Relaxed point defects in YMgNaGe2Se6 (P312)

Each is one defect in a periodic cell, named by the atoms that it adds and removes. Nearby atoms may have rearranged, and its site needn't be the most stable one. Unless it was free, the lattice is the bulk crystal's, which may come from another functional.

One interstitial Y atom (Ge10Mg5Na5Se30Y6, charge +2, atomic moments summing to 0.6 μB), loosely relaxed in r2SCAN+rVV10:
56
Lattice="-3.3656 -5.8294 7.4853 -10.0968 5.8294 0 -10.0968 -5.8294 -7.4853" pbc="T T T"
Se -11.221 -3.954 -5.49
Se -14.518 -2.072 -5.487
Se -17.866 0.032 -5.434
Ge -13.424 -0.058 -4.893
Ge -10.063 -5.9 -4.839
Y -16.791 -1.989 -3.819
Y -13.417 -7.793 -3.717
Mg -13.332 -3.916 -3.729
Mg -6.885 -3.826 -3.745
Y -10.106 -1.966 -3.738
Ge -10.077 -5.807 -2.452
Ge -13.413 -0.037 -2.469
Ge -16.871 -5.913 -2.434
Se -12.277 -9.792 -2.029
Se -12.322 -2.076 -1.959
Se -5.614 -2.088 -2.048
Se -8.945 -0.017 -1.983
Se -12.182 1.94 -1.987
Se -15.653 -7.85 -1.875
Se -19.171 -5.872 -1.913
Se -12.367 -5.849 -1.899
Se -15.66 -3.879 -1.851
Se -8.91 -3.842 -1.902
Se -19.057 -2.056 -1.869
Se -15.798 -0.021 -1.885
Na -20.361 -4.028 -0.009
Na -13.33 -3.982 0.011
Na -6.719 -3.724 0.022
Y -16.827 -1.972 -0.001
Na -10.022 1.918 -0.004
Na -3.34 1.873 0.02
Se -11.257 -7.894 1.901
Se -7.783 -5.855 1.89
Se -17.997 -3.888 1.912
Se -11.233 -3.903 1.923
Se -4.544 -3.827 1.948
Se -14.602 -2.02 1.852
Se -11.145 -0.037 1.891
Se -14.513 -5.822 1.965
Se -7.782 -2.006 2.037
Se -7.933 1.906 2.047
Se -11.133 3.755 2.039
Se -4.417 0.072 2.075
Ge -13.437 0.038 2.447
Ge -10.133 -5.911 2.471
Ge -6.695 -0.004 2.663
Mg -13.389 -4.026 3.736
Y -10.076 -2.001 3.728
Mg -10.13 1.777 3.72
Mg -6.626 -3.818 3.793
Y -16.767 -1.996 3.843
Ge -13.469 -0.081 4.837
Ge -10.041 -5.88 4.857
Se -12.38 -2.086 5.414
Se -5.645 -5.78 5.47
Se -8.852 -3.942 5.457

One interstitial Ge atom (Ge11Mg5Na5Se30Y5, charge +2), relaxed in r2SCAN+rVV10:
56
Lattice="-3.3656 -5.8294 7.4853 -10.0968 5.8294 0 -10.0968 -5.8294 -7.4853" pbc="T T T"
Se -11.247 -3.9 -5.491
Se -14.539 -2.013 -5.52
Se -17.888 0.073 -5.477
Ge -10.074 -5.851 -4.871
Ge -13.451 -0.006 -4.942
Y -16.82 -1.957 -3.831
Y -13.444 -7.753 -3.728
Mg -13.376 -3.876 -3.731
Mg -6.875 -3.802 -3.749
Y -10.109 -1.934 -3.746
Ge -16.882 -5.848 -2.482
Ge -10.077 -5.778 -2.486
Ge -13.453 -0.007 -2.544
Se -12.3 -9.735 -2.006
Se -12.355 -2.003 -1.961
Se -5.641 -2.034 -2.024
Se -8.974 0.034 -1.998
Se -12.264 1.942 -1.969
Se -15.685 -7.79 -1.897
Se -19.174 -5.815 -1.943
Se -12.365 -5.807 -1.919
Se -15.705 -3.837 -1.881
Se -8.929 -3.807 -1.915
Se -19.026 -1.971 -1.886
Se -15.77 0.016 -1.923
Na -20.305 -3.935 -0.021
Na -13.386 -3.927 -0.007
Na -6.739 -3.761 0.014
Ge -16.84 -1.941 0.003
Na -10.081 1.939 -0.011
Na -3.353 1.927 0.005
Se -11.263 -7.847 1.906
Se -7.804 -5.847 1.866
Se -11.258 -3.876 1.913
Se -18 -3.844 1.928
Se -4.552 -3.81 1.942
Se -14.621 -1.976 1.878
Se -11.189 -0.004 1.898
Se -14.541 -5.785 1.954
Se -7.804 -1.985 2.02
Se -4.43 0.101 2.045
Se -7.947 1.938 1.995
Se -11.158 3.803 2.025
Ge -10.129 -5.867 2.476
Ge -13.471 0.054 2.482
Ge -6.714 0.026 2.621
Mg -13.43 -3.968 3.727
Y -10.105 -1.968 3.717
Mg -10.135 1.842 3.719
Mg -6.657 -3.797 3.77
Y -16.81 -1.939 3.822
Ge -10.064 -5.835 4.86
Ge -13.474 -0.028 4.867
Se -12.401 -2.047 5.434
Se -5.652 -5.748 5.485
Se -8.87 -3.897 5.453

One interstitial Ge atom (Ge11Mg5Na5Se30Y5, charge +4), loosely relaxed in r2SCAN+rVV10:
56
Lattice="-3.3656 -5.8294 7.4853 -10.0968 5.8294 0 -10.0968 -5.8294 -7.4853" pbc="T T T"
Se -11.175 -3.826 -5.623
Se -14.805 -2.197 -5.485
Se -17.85 0.089 -5.389
Ge -13.675 -0.227 -5.027
Ge -10.085 -5.822 -4.93
Mg -13.266 -3.913 -3.931
Y -10.03 -1.934 -3.775
Mg -20.209 -3.876 -3.735
Y -16.975 -1.898 -3.597
Mg -7.001 -3.852 -3.517
Ge -13.508 0.079 -2.659
Ge -10.188 -5.825 -2.552
Ge -6.676 -0.044 -2.495
Ge -16.876 -5.935 -2.414
Se -12.391 -1.93 -2.231
Se -12.372 -9.768 -2.118
Se -12.214 1.939 -2.121
Se -12.488 -5.761 -2.039
Se -15.69 -7.89 -1.932
Se -9.11 -3.819 -1.866
Se -5.612 -2.091 -1.938
Se -19.214 -1.987 -1.866
Se -8.987 -0.029 -1.934
Se -15.743 0.093 -1.94
Se -19.143 -5.78 -1.849
Se -15.67 -3.888 -1.706
Na -12.49 -3.671 -0.163
Na -20.511 -3.911 -0.044
Na -6.875 -3.792 0.042
Na -10.076 1.944 0.021
Na -3.35 1.906 -0.012
Ge -15.721 -3.816 0.695
Se -14.857 -5.976 1.401
Se -17.93 -3.901 1.616
Se -7.756 -5.816 1.929
Se -4.562 -3.853 1.86
Se -11.126 -0.005 1.898
Se -11.189 3.852 1.937
Se -11.145 -7.872 2.007
Se -14.495 -2.179 1.986
Se -4.463 0.069 1.97
Se -7.799 -1.924 2.087
Se -7.943 1.994 2.083
Se -11.231 -3.928 2.178
Ge -13.367 0.155 2.469
Ge -10.007 -5.898 2.621
Ge -6.703 0.092 2.666
Y -3.389 -1.941 3.666
Mg -6.741 -3.882 3.753
Y -16.895 -1.915 3.776
Y -10.035 -1.925 3.837
Mg -13.237 -3.867 3.958
Ge -13.534 -0.102 4.884
Se -5.687 -5.827 5.482
Se -8.895 -3.905 5.563
Se -12.325 -1.97 5.589

One interstitial Ge atom (Ge11Mg5Na5Se30Y5, charge -2), loosely relaxed in r2SCAN+rVV10:
56
Lattice="-3.3656 -5.8294 7.4853 -10.0968 5.8294 0 -10.0968 -5.8294 -7.4853" pbc="T T T"
Se -17.913 -0.069 -5.456
Se -11.378 -3.967 -5.438
Se -14.691 -2.319 -5.334
Ge -10.089 -5.828 -4.813
Y -16.802 -1.982 -3.684
Y -10.144 -1.94 -3.714
Mg -20.214 -3.916 -3.58
Mg -13.462 -3.917 -3.633
Mg -6.864 -3.845 -3.627
Y -13.43 -7.748 -3.546
Ge -13.452 0.002 -3.27
Ge -16.872 -5.85 -2.372
Ge -10.074 -5.786 -2.417
Se -15.679 0.135 -2.186
Se -12.483 -1.923 -2.12
Se -5.695 -1.943 -2.086
Se -8.887 0.017 -2.069
Se -12.249 1.848 -2.149
Se -12.296 -9.731 -1.83
Se -15.726 -7.838 -1.792
Se -19.162 -5.803 -1.799
Se -12.367 -5.787 -1.805
Se -15.692 -3.9 -1.756
Se -8.958 -3.838 -1.762
Se -19.089 -1.992 -1.826
Na -6.545 -3.785 -0.008
Na -10.169 1.842 -0.021
Na -13.297 -3.782 0.055
Na -3.604 1.862 0.076
Na -20.25 -3.91 0.152
Ge -16.803 -1.731 0.462
Ge -16.758 -5.906 1.588
Ge -10.195 -5.885 1.681
Se -17.952 -3.49 1.935
Se -14.281 -5.785 1.987
Se -14.569 -1.957 1.979
Se -11.38 -8.146 2.113
Se -7.497 -5.689 2.056
Se -4.453 -3.759 2.083
Se -11.392 -3.62 2.129
Se -7.817 -2.015 2.06
Se -4.475 -0.063 2.149
Se -11.154 0.121 2.099
Se -8.02 1.892 2.12
Se -11.185 3.798 2.157
Ge -13.447 0.065 2.633
Ge -6.768 -0.017 2.719
Mg -13.411 -4.013 3.815
Mg -6.639 -3.8 3.835
Y -10.096 -1.97 3.828
Y -16.818 -1.901 3.941
Ge -10.108 -5.867 4.274
Ge -13.459 -0.035 5.031
Se -8.881 -4.001 5.309
Se -12.365 -2.016 5.637
Se -5.623 -5.727 5.653

One interstitial Ge atom (Ge11Mg5Na5Se30Y5, charge -4), loosely relaxed in r2SCAN+rVV10:
56
Lattice="-3.3656 -5.8294 7.4853 -10.0968 5.8294 0 -10.0968 -5.8294 -7.4853" pbc="T T T"
Se -11.382 -3.938 -5.382
Se -17.927 -0.058 -5.411
Se -14.649 -2.222 -5.322
Ge -10.112 -5.827 -4.794
Y -13.421 -7.775 -3.571
Mg -20.173 -3.901 -3.616
Mg -13.475 -3.89 -3.588
Mg -6.844 -3.824 -3.577
Y -10.149 -1.969 -3.573
Y -16.769 -1.931 -3.632
Ge -13.437 0.032 -3.175
Ge -10.096 -5.81 -2.395
Ge -16.867 -5.861 -2.343
Se -12.287 -9.826 -2.062
Se -15.686 0.145 -2.092
Se -12.514 -1.941 -2.03
Se -5.733 -1.914 -1.999
Se -8.879 0.038 -2.023
Se -12.251 1.831 -1.997
Se -12.376 -5.784 -1.771
Se -15.686 -3.893 -1.755
Se -19.106 -2.017 -1.844
Se -15.696 -7.815 -1.733
Se -19.141 -5.804 -1.75
Se -8.942 -3.892 -1.696
Na -3.558 1.831 0.048
Na -9.981 1.926 -0.007
Na -20.422 -3.881 0.116
Na -13.396 -3.861 0.145
Na -6.529 -3.789 0.081
Ge -16.847 -1.906 0.623
Ge -16.757 -5.854 1.655
Ge -10.193 -5.909 1.706
Ge -13.396 0.073 1.689
Se -14.265 -5.908 2.091
Se -7.508 -5.74 2.091
Se -18.186 -3.568 2.084
Se -11.375 -3.645 2.09
Se -4.556 -3.566 2.145
Se -14.793 -2.269 2.098
Se -7.792 -2 2.088
Se -10.876 0.166 2.121
Se -7.875 1.972 2.148
Se -11.176 3.817 2.105
Se -11.44 -8.148 2.197
Se -4.436 0.068 2.219
Ge -6.736 -0.007 2.746
Mg -13.427 -4.013 3.828
Y -10.124 -1.919 3.792
Mg -6.61 -3.815 3.855
Y -16.825 -1.932 4.028
Ge -10.098 -5.841 4.311
Ge -13.457 -0.028 4.314
Se -8.884 -3.96 5.316
Se -12.446 -1.963 5.398
Se -5.519 -5.693 5.472

One interstitial Ge atom (Ge11Mg5Na5Se30Y5, charge +3, atomic moments summing to 0.7 μB), relaxed in r2SCAN+rVV10:
56
Lattice="-3.3656 -5.8294 7.4853 -10.0968 5.8294 0 -10.0968 -5.8294 -7.4853" pbc="T T T"
Se -11.237 -3.852 -5.584
Se -14.721 -2.131 -5.535
Se -17.885 0.094 -5.458
Ge -13.61 -0.166 -4.993
Ge -10.103 -5.828 -4.939
Mg -13.357 -3.925 -3.863
Y -10.079 -1.937 -3.792
Mg -20.206 -3.879 -3.719
Y -16.938 -1.915 -3.71
Mg -6.975 -3.855 -3.589
Ge -10.155 -5.839 -2.562
Ge -13.503 0.052 -2.621
Ge -16.877 -5.945 -2.52
Ge -6.7 -0.046 -2.502
Se -12.392 -1.957 -2.156
Se -12.232 1.933 -2.063
Se -12.333 -9.711 -2.017
Se -12.45 -5.805 -2.018
Se -15.642 -3.932 -1.961
Se -5.637 -2.091 -1.951
Se -9.01 -0.02 -1.957
Se -15.764 0.064 -1.98
Se -15.705 -7.886 -1.946
Se -19.12 -5.774 -1.865
Se -9.08 -3.825 -1.907
Se -19.135 -1.985 -1.904
Na -12.628 -3.763 -0.122
Na -20.383 -3.877 -0.031
Na -6.836 -3.868 0.015
Na -10.087 1.924 0.018
Na -3.362 1.906 -0.007
Ge -15.775 -3.691 0.617
Se -14.76 -5.852 1.555
Se -17.991 -3.891 1.773
Se -4.567 -3.872 1.906
Se -11.195 -7.845 1.979
Se -7.773 -5.838 1.953
Se -7.839 -1.99 2.022
Se -11.124 0.022 1.964
Se -4.463 0.044 1.961
Se -7.944 1.961 2.024
Se -11.189 3.827 1.955
Se -14.456 -2.065 2.081
Se -11.226 -3.902 2.16
Ge -13.378 0.125 2.546
Ge -10.036 -5.891 2.615
Ge -6.733 0.024 2.577
Mg -6.736 -3.895 3.749
Y -3.386 -1.958 3.685
Y -16.863 -1.909 3.819
Y -10.044 -1.925 3.846
Mg -13.29 -3.862 3.918
Ge -13.488 -0.04 4.948
Se -5.665 -5.804 5.517
Se -8.9 -3.915 5.558
Se -12.328 -1.973 5.599

One interstitial Ge atom (Ge11Mg5Na5Se30Y5, charge -1, atomic moments summing to 0.6 μB), loosely relaxed in r2SCAN+rVV10:
56
Lattice="-3.3656 -5.8294 7.4853 -10.0968 5.8294 0 -10.0968 -5.8294 -7.4853" pbc="T T T"
Se -11.322 -3.952 -5.459
Se -17.903 -0.025 -5.468
Se -14.679 -2.321 -5.342
Ge -10.078 -5.843 -4.832
Mg -13.432 -3.913 -3.654
Mg -6.85 -3.837 -3.662
Y -16.798 -1.972 -3.708
Y -10.145 -1.932 -3.725
Y -13.437 -7.757 -3.566
Mg -20.217 -3.94 -3.613
Ge -13.451 -0.004 -3.27
Ge -16.868 -5.837 -2.367
Ge -10.073 -5.784 -2.44
Se -15.681 0.138 -2.193
Se -12.252 1.85 -2.161
Se -12.462 -1.921 -2.13
Se -5.656 -1.967 -2.02
Se -8.922 0.019 -1.987
Se -12.301 -9.745 -1.863
Se -15.721 -7.825 -1.792
Se -19.168 -5.817 -1.819
Se -12.361 -5.789 -1.829
Se -8.941 -3.827 -1.82
Se -19.084 -1.986 -1.828
Se -15.712 -3.872 -1.735
Na -13.304 -3.797 0.027
Na -6.605 -3.787 0
Na -10.179 1.884 -0.006
Na -20.26 -3.923 0.103
Na -3.52 1.857 0.1
Ge -16.884 -1.807 0.358
Ge -16.755 -5.921 1.592
Se -17.987 -3.515 1.928
Se -14.595 -1.958 1.934
Se -11.323 -8.05 2.042
Se -14.263 -5.779 1.994
Se -7.598 -5.696 2.009
Ge -10.157 -5.874 2.139
Se -4.495 -3.774 2.062
Se -11.329 -3.693 2.06
Se -7.808 -2.009 2.089
Se -4.464 -0.054 2.141
Se -11.177 0.078 2.057
Se -8.019 1.895 2.111
Se -11.186 3.79 2.137
Ge -13.472 0.057 2.591
Ge -6.75 0.003 2.725
Mg -13.409 -4.008 3.798
Y -10.101 -1.956 3.814
Mg -6.65 -3.797 3.851
Y -16.799 -1.929 3.901
Ge -10.085 -5.847 4.601
Ge -13.476 -0.034 4.985
Se -8.886 -3.944 5.42
Se -5.645 -5.733 5.606
Se -12.387 -2.029 5.574

One interstitial Ge atom (Ge11Mg5Na5Se30Y5, charge -3, atomic moments summing to 0.7 μB), relaxed in r2SCAN+rVV10:
56
Lattice="-3.3656 -5.8294 7.4853 -10.0968 5.8294 0 -10.0968 -5.8294 -7.4853" pbc="T T T"
Se -11.373 -3.93 -5.398
Se -14.661 -2.249 -5.362
Se -17.926 -0.045 -5.396
Ge -10.119 -5.827 -4.804
Y -13.416 -7.769 -3.569
Mg -20.194 -3.902 -3.625
Mg -13.471 -3.888 -3.612
Mg -6.855 -3.832 -3.579
Y -10.135 -1.96 -3.597
Y -16.783 -1.949 -3.635
Ge -13.44 0.025 -3.084
Ge -16.866 -5.858 -2.367
Ge -10.088 -5.814 -2.41
Se -15.677 0.142 -2.079
Se -12.288 -9.828 -2.033
Se -12.508 -1.944 -2.023
Se -5.735 -1.914 -2.021
Se -8.866 0.044 -2.022
Se -12.248 1.825 -1.994
Se -19.14 -5.801 -1.775
Se -12.37 -5.773 -1.798
Se -15.682 -3.896 -1.772
Se -19.112 -2.025 -1.848
Se -15.701 -7.809 -1.746
Se -8.944 -3.887 -1.714
Na -3.53 1.819 0.035
Na -9.988 1.93 -0.004
Na -20.41 -3.915 0.108
Na -13.386 -3.865 0.104
Na -6.538 -3.758 0.062
Ge -16.834 -1.888 0.589
Ge -10.181 -5.882 1.748
Ge -16.767 -5.864 1.828
Ge -13.429 0.063 1.869
Se -18.165 -3.563 2.045
Se -14.264 -5.881 2.054
Se -7.482 -5.739 2.07
Se -11.399 -3.625 2.077
Se -4.562 -3.558 2.119
Se -14.776 -2.289 2.062
Se -7.808 -2.006 2.076
Se -10.909 0.166 2.091
Se -7.897 1.952 2.138
Se -11.184 3.819 2.094
Se -11.412 -8.141 2.171
Se -4.439 0.052 2.185
Ge -6.736 -0.019 2.725
Mg -13.414 -4.017 3.829
Y -10.13 -1.92 3.791
Mg -6.605 -3.802 3.855
Y -16.822 -1.929 3.998
Ge -10.09 -5.828 4.332
Ge -13.465 -0.03 4.426
Se -8.873 -3.961 5.318
Se -12.456 -1.967 5.432
Se -5.531 -5.701 5.496

One interstitial Se atom (Ge10Mg5Na5Se31Y5, charge +2), relaxed in r2SCAN+rVV10:
56
Lattice="-3.3656 -5.8294 7.4853 -10.0968 5.8294 0 -10.0968 -5.8294 -7.4853" pbc="T T T"
Se -14.47 -2.013 -5.587
Se -11.289 -3.846 -5.472
Se -17.907 0.086 -5.48
Ge -10.098 -5.803 -4.927
Ge -13.294 -0.111 -4.894
Y -16.723 -1.934 -3.879
Y -13.405 -7.726 -3.764
Mg -13.445 -3.897 -3.712
Mg -6.85 -3.873 -3.657
Y -10.117 -1.922 -3.659
Ge -16.807 -5.804 -2.556
Ge -10.139 -5.695 -2.548
Ge -13.44 0.003 -2.51
Se -19.044 -1.902 -2.159
Se -12.252 -9.687 -2.035
Se -19.102 -5.775 -1.985
Se -15.663 -3.817 -1.997
Se -5.599 -2.003 -2.034
Se -15.741 0.043 -2
Se -8.936 0.085 -1.98
Se -12.23 1.952 -1.962
Se -15.604 -7.72 -1.864
Se -12.385 -5.784 -1.898
Se -8.921 -3.811 -1.864
Se -12.359 -2.001 -1.908
Na -20.395 -3.984 -0.024
Na -13.516 -3.84 -0.013
Na -6.589 -3.816 -0.023
Na -10.04 1.963 -0.009
Se -18.075 -2.168 0.318
Se -7.94 -6.011 1.64
Se -11.264 -3.859 1.896
Se -11.164 0.001 1.891
Se -11.305 -7.905 1.977
Se -14.433 -5.784 1.958
Se -4.547 -3.863 2.004
Se -7.767 -2.063 2.005
Se -14.578 -1.996 1.966
Se -4.414 0.065 1.963
Se -7.898 1.933 1.957
Se -11.15 3.83 1.977
Se -18.01 -3.981 2.163
Ge -10.251 -5.887 2.489
Ge -13.437 -0.002 2.532
Ge -6.691 -0.014 2.552
Mg -13.407 -3.86 3.729
Y -10.068 -1.948 3.711
Mg -10.11 1.832 3.656
Y -16.734 -1.952 3.823
Mg -6.508 -3.656 3.908
Ge -10.032 -5.826 4.867
Ge -13.411 -0.006 4.903
Se -8.81 -3.889 5.412
Se -5.614 -5.743 5.485
Se -12.319 -2.005 5.501
Na -6.675 -3.904 7.469

One interstitial Se atom (Ge10Mg5Na5Se31Y5, charge +4), relaxed in r2SCAN+rVV10:
56
Lattice="-3.3656 -5.8294 7.4853 -10.0968 5.8294 0 -10.0968 -5.8294 -7.4853" pbc="T T T"
Se -11.172 -3.948 -5.467
Se -14.527 -2.039 -5.498
Se -17.814 0.083 -5.389
Ge -13.487 -0.005 -4.953
Ge -10.009 -5.887 -4.795
Mg -13.274 -3.879 -3.751
Mg -7.039 -3.689 -3.778
Y -16.79 -1.983 -3.797
Y -13.413 -7.728 -3.7
Y -10.145 -1.91 -3.741
Ge -13.461 0.008 -2.501
Ge -16.942 -5.86 -2.4
Ge -10.05 -5.718 -2.393
Se -12.319 -9.785 -2.052
Se -5.622 -2.095 -2.124
Se -12.373 -1.998 -1.958
Se -8.9 0.009 -2.021
Se -12.246 1.943 -1.968
Se -19.241 -5.86 -1.937
Se -12.338 -5.811 -1.863
Se -8.953 -3.726 -1.857
Se -15.649 -7.736 -1.809
Se -15.781 -0.039 -1.776
Se -15.803 -3.814 -1.734
Se -18.944 -1.905 -1.723
Na -20.379 -3.984 -0.038
Na -13.408 -3.94 -0.007
Na -6.731 -3.653 0.027
Se -16.872 -1.899 -0.007
Na -10.036 1.944 -0.018
Na -3.328 1.892 0.013
Se -7.815 -5.925 1.719
Se -14.69 -1.919 1.726
Se -11.356 -7.842 1.826
Se -11.257 -3.885 1.849
Se -17.968 -3.81 1.816
Se -11.213 -0.068 1.803
Se -4.544 -3.742 1.931
Se -14.577 -5.775 1.972
Se -7.765 -1.955 2.077
Se -4.424 0.147 2.113
Se -7.971 1.95 2.064
Se -11.111 3.799 2.068
Ge -10.172 -5.902 2.372
Ge -13.487 0.099 2.4
Ge -6.701 0.068 2.691
Mg -10.209 1.693 3.634
Mg -13.38 -4.053 3.743
Y -10.115 -2.011 3.683
Mg -6.567 -3.678 3.848
Y -16.772 -1.957 3.791
Ge -10.009 -5.865 4.774
Ge -13.506 -0.064 4.795
Se -5.673 -5.742 5.423
Se -8.838 -3.933 5.401
Se -12.439 -2.079 5.361

One interstitial Se atom (Ge10Mg5Na5Se31Y5, charge -2), loosely relaxed in r2SCAN+rVV10:
56
Lattice="-3.3656 -5.8294 7.4853 -10.0968 5.8294 0 -10.0968 -5.8294 -7.4853" pbc="T T T"
Se -14.582 -2.047 -5.684
Se -11.205 -3.836 -5.571
Se -17.911 0.174 -5.557
Ge -10.075 -5.812 -4.957
Mg -13.358 -3.877 -3.975
Y -16.813 -1.883 -3.929
Y -10.075 -1.971 -3.62
Mg -6.789 -3.841 -3.491
Ge -13.498 -0.042 -2.827
Ge -10.084 -5.871 -2.567
Se -15.433 -3.705 -2.5
Ge -6.738 0.031 -2.451
Se -19.259 -5.84 -2.154
Ge -16.809 -5.798 -2.248
Se -19.042 -2.04 -2.05
Se -12.384 -2.02 -2.053
Se -12.213 -9.709 -1.998
Se -15.679 -7.922 -2.011
Se -12.378 -5.781 -2.033
Se -15.759 0.011 -2.015
Se -12.314 1.88 -2.005
Se -9.016 0.038 -1.85
Se -8.95 -3.927 -1.831
Se -5.629 -1.913 -1.737
Na -13.761 -3.972 -0.061
Se -16.7 -4.808 -0.032
Na -19.859 -3.915 0.016
Na -3.362 1.911 -0.016
Na -10.136 1.963 -0.007
Na -6.713 -3.972 0.058
Se -11.222 0.004 1.884
Se -4.462 -0.044 1.939
Se -11.333 -3.93 1.953
Se -4.543 -3.902 1.964
Se -14.634 -2.039 2.025
Se -7.814 -2.023 2.019
Se -7.939 1.896 1.98
Se -11.192 3.834 1.952
Se -11.191 -7.859 2.078
Se -7.815 -5.75 2.088
Se -14.361 -5.853 2.181
Ge -16.829 -5.792 2.177
Se -18.24 -3.678 2.421
Ge -13.488 -0.046 2.543
Ge -10.122 -5.842 2.645
Ge -6.719 -0.015 2.761
Y -10.117 -1.995 3.644
Y -3.365 -1.956 3.728
Mg -10.083 1.896 3.68
Mg -13.499 -3.921 3.797
Mg -6.746 -3.861 3.767
Y -16.847 -1.915 3.91
Ge -13.422 0.001 4.925
Se -8.929 -3.816 5.541
Se -12.365 -2.036 5.495
Se -5.594 -5.751 5.584

One interstitial Se atom (Ge10Mg5Na5Se31Y5, charge -4), loosely relaxed in r2SCAN+rVV10:
56
Lattice="-3.3656 -5.8294 7.4853 -10.0968 5.8294 0 -10.0968 -5.8294 -7.4853" pbc="T T T"
Se -18.728 -1.118 -6.506
Se -11.245 -3.948 -5.546
Se -14.545 -2.484 -5.375
Se -16.376 0.577 -5.269
Ge -10.207 -6.031 -5.133
Y -16.823 -1.829 -4.108
Y -10.139 -1.886 -3.846
Mg -20.182 -3.85 -3.682
Mg -13.441 -3.965 -3.645
Y -13.571 -7.822 -3.296
Mg -6.639 -3.803 -3.309
Ge -13.574 -0.017 -3.145
Ge -9.963 -5.836 -2.734
Ge -16.845 -5.779 -2.398
Ge -6.759 0.033 -2.445
Se -12.377 -1.937 -2.155
Se -12.298 1.887 -2.154
Se -18.979 -2 -2.111
Se -8.929 -3.853 -1.959
Se -12.214 -5.762 -1.903
Se -19.163 -5.741 -1.876
Se -15.652 -3.832 -1.933
Se -15.657 -0.076 -1.88
Se -9.034 0.004 -1.868
Se -5.493 -1.903 -1.836
Se -12.196 -9.77 -1.714
Se -15.863 -7.83 -1.665
Na -13.49 -3.833 0.019
Na -6.555 -3.983 0.065
Na -19.849 -3.556 0.077
Na -10.266 2.232 0.054
Na -3.435 1.664 0.173
Se -17.318 -3.107 1.45
Ge -17.2 -5.683 1.756
Se -14.491 -1.827 1.914
Se -7.934 1.801 1.949
Se -14.372 -5.785 1.995
Se -11.219 -3.796 2.009
Se -11.041 -7.828 2.143
Se -7.758 -2.101 2.129
Se -11.045 0.125 2.066
Se -7.787 -5.561 2.163
Se -4.552 -3.835 2.235
Se -4.421 -0.219 2.191
Se -1.513 -2.119 2.272
Ge -13.344 0.056 2.645
Ge -10.077 -5.757 2.659
Ge -6.715 -0.056 2.706
Mg -13.539 -3.947 3.628
Y -16.725 -1.922 3.68
Y -10.026 -1.917 3.8
Mg -6.732 -3.876 3.971
Ge -13.369 -0.017 5.019
Se -12.369 -2.147 5.332
Se -5.557 -5.806 5.628
Se -8.936 -3.842 5.676

One interstitial Se atom (Ge10Mg5Na5Se31Y5, charge +3, atomic moments summing to 0.7 μB), loosely relaxed in r2SCAN+rVV10:
56
Lattice="-3.3656 -5.8294 7.4853 -10.0968 5.8294 0 -10.0968 -5.8294 -7.4853" pbc="T T T"
Se -14.501 -2.089 -5.471
Se -11.22 -3.959 -5.433
Se -17.881 0.033 -5.433
Ge -13.414 -0.072 -4.934
Ge -10.041 -5.901 -4.798
Mg -6.822 -3.829 -3.752
Y -16.754 -1.944 -3.785
Y -13.427 -7.719 -3.656
Mg -13.324 -3.869 -3.689
Y -10.102 -1.932 -3.741
Ge -13.379 -0.009 -2.549
Ge -16.927 -5.816 -2.421
Ge -10.068 -5.665 -2.4
Se -5.606 -2.012 -2.065
Se -8.914 0.055 -2.053
Se -12.301 -9.778 -2.029
Se -19.241 -5.854 -1.983
Se -15.687 0.124 -2
Se -12.185 1.945 -2.013
Se -8.871 -3.738 -1.88
Se -12.319 -2.01 -1.915
Se -15.662 -7.709 -1.791
Se -12.345 -5.785 -1.826
Se -15.832 -3.78 -1.751
Se -18.985 -1.87 -1.717
Na -20.299 -4.038 -0.024
Na -13.485 -3.881 -0.008
Na -6.651 -3.705 0.015
Se -17.143 -1.758 -0.006
Na -3.328 1.865 0.016
Na -10.018 1.964 -0.022
Se -7.867 -5.91 1.706
Se -11.271 -3.899 1.815
Se -14.729 -1.913 1.755
Se -11.244 -0.072 1.786
Se -11.289 -7.923 1.87
Se -14.52 -5.819 1.91
Se -18.047 -3.968 2.002
Se -4.55 -3.746 1.978
Se -7.766 -1.97 2.048
Se -4.428 0.126 2.121
Se -7.969 1.961 2.077
Se -11.16 3.787 2.083
Ge -10.22 -5.919 2.392
Ge -13.519 0.063 2.423
Ge -6.711 0.055 2.68
Y -10.124 -2.01 3.643
Mg -10.236 1.666 3.598
Mg -13.414 -4.004 3.678
Y -16.794 -2.002 3.773
Mg -6.557 -3.643 3.882
Ge -10.01 -5.833 4.79
Ge -13.501 -0.049 4.809
Se -5.683 -5.751 5.411
Se -8.847 -3.887 5.393
Se -12.415 -2.061 5.357

One interstitial Se atom (Ge10Mg5Na5Se31Y5, charge +1, atomic moments summing to 0.6 μB), relaxed in r2SCAN+rVV10:
56
Lattice="-3.3656 -5.8294 7.4853 -10.0968 5.8294 0 -10.0968 -5.8294 -7.4853" pbc="T T T"
Se -14.46 -2.018 -5.593
Se -17.881 0.079 -5.557
Se -11.255 -3.848 -5.511
Ge -10.069 -5.813 -4.99
Ge -13.366 -0.03 -4.942
Y -16.708 -1.94 -3.909
Y -13.422 -7.765 -3.759
Mg -13.437 -3.9 -3.743
Mg -6.745 -3.88 -3.733
Y -10.097 -1.945 -3.662
Ge -16.804 -5.808 -2.571
Ge -10.114 -5.751 -2.616
Ge -13.433 -0.016 -2.565
Ge -6.72 -0.011 -2.482
Se -19.079 -2.019 -2.248
Se -12.222 -9.713 -2.028
Se -19.099 -5.778 -1.992
Se -15.643 -3.829 -2.014
Se -5.619 -2.028 -1.952
Se -15.728 0.047 -2.046
Se -15.646 -7.77 -1.924
Se -12.362 -5.797 -1.95
Se -8.883 -3.885 -1.915
Se -12.366 -2.026 -1.94
Se -9.003 0.038 -1.89
Se -12.249 1.929 -1.938
Na -13.501 -3.887 0.005
Na -6.655 -3.933 0.019
Na -20.217 -3.84 -0.016
Na -10.08 1.955 0.004
Se -18.177 -1.523 0.08
Se -11.172 -0.045 1.897
Se -7.894 1.927 1.926
Se -11.242 -7.854 2.023
Se -14.451 -5.799 1.992
Se -17.972 -3.905 1.988
Se -11.284 -3.872 1.978
Se -4.522 -3.882 1.988
Se -14.596 -2.016 1.982
Se -7.786 -2.049 1.999
Se -4.409 0.045 1.956
Se -11.167 3.822 1.96
Se -7.852 -5.774 2.096
Ge -13.448 -0.033 2.545
Ge -6.695 -0.018 2.538
Ge -10.202 -5.846 2.636
Mg -10.125 1.78 3.613
Y -10.064 -1.972 3.748
Mg -13.44 -3.886 3.763
Mg -6.594 -3.776 3.847
Y -16.783 -1.992 3.827
Ge -13.415 -0.019 4.919
Se -5.609 -5.774 5.509
Se -8.859 -3.885 5.517
Se -12.326 -2.021 5.523
Na -6.657 -3.913 7.468
